Relaxed surfaces of TiNb2S6 (P63/mcm)

Miller indices refer to the conventional cell with roughly a = 5.8 Å, c = 12.0 Å. A slab's termination, or an adsorbate's site, needn't be the most stable one. Unless it was free, the lattice is the bulk crystal's, which may come from another functional.

A (0001) slab with CO added as an adsorbate (1 C, 4 Nb, 1 O, 12 S and 2 Ti atoms), relaxed in RPBE with the first 9 atoms held:
20
Lattice="5.7945 0 0 -2.8973 5.0182 0 0 0 23.8902" pbc="T T F"
S 1.924 0 5.108
S -0.962 1.666 5.108
S 1.935 3.352 5.108
Ti 0 0 6.667
Nb 2.897 1.673 6.667
Nb 0 3.345 6.667
S 1.924 0 8.226
S -0.962 1.666 8.226
S 1.935 3.352 8.226
S 0.963 1.649 13.098
S 3.86 3.334 13.098
S 0.973 5.001 13.098
Nb 2.898 1.655 14.656
Nb 0 3.328 14.657
Ti 2.898 5 14.656
S 0.963 1.649 16.215
S 3.86 3.334 16.215
S 0.973 5 16.215
O -0.89 2.006 20.236
C 5.003 0.953 20.66

A (0001) slab with CO2H added as an adsorbate (1 C, 1 H, 4 Nb, 2 O, 12 S and 2 Ti atoms, net moment 1.6 μB), relaxed in RPBE with the first 9 atoms held:
22
Lattice="5.7945 0 0 -2.8973 5.0182 0 0 0 23.8902" pbc="T T F"
S 1.924 0 5.108
S -0.962 1.666 5.108
S 1.935 3.352 5.108
Ti 0 0 6.667
Nb 2.897 1.673 6.667
Nb 0 3.345 6.667
S 1.924 0 8.226
S -0.962 1.666 8.226
S 1.935 3.352 8.226
S 0.851 1.565 12.981
S 0.859 4.925 12.969
S 3.74 3.263 13.099
Nb 2.756 1.525 14.54
Nb -0.05 3.255 14.533
Ti 2.742 4.976 14.543
S 0.847 1.561 16.119
S 3.761 3.253 16.073
S 0.859 4.921 16.113
H -0.285 2.47 17.869
C 3.712 3.157 18.007
O -0.96 2.72 18.551
O 2.713 3.484 18.576

A (0001) slab (4 Nb, 12 S and 2 Ti atoms), relaxed in RPBE with the first 9 atoms held:
18
Lattice="5.7945 0 0 -2.8973 5.0182 0 0 0 23.8902" pbc="T T F"
S 1.924 0 5.108
S -0.962 1.666 5.108
S 1.935 3.352 5.108
Ti 0 0 6.667
Nb 2.897 1.673 6.667
Nb 0 3.345 6.667
S 1.924 0 8.226
S -0.962 1.666 8.226
S 1.935 3.352 8.226
S 0.838 1.582 13.071
S 3.735 3.267 13.071
S 0.848 4.933 13.071
Nb 2.773 1.588 14.63
Nb -0.124 3.26 14.629
Ti 2.773 4.933 14.63
S 0.838 1.581 16.188
S 3.736 3.267 16.188
S 0.849 4.933 16.188
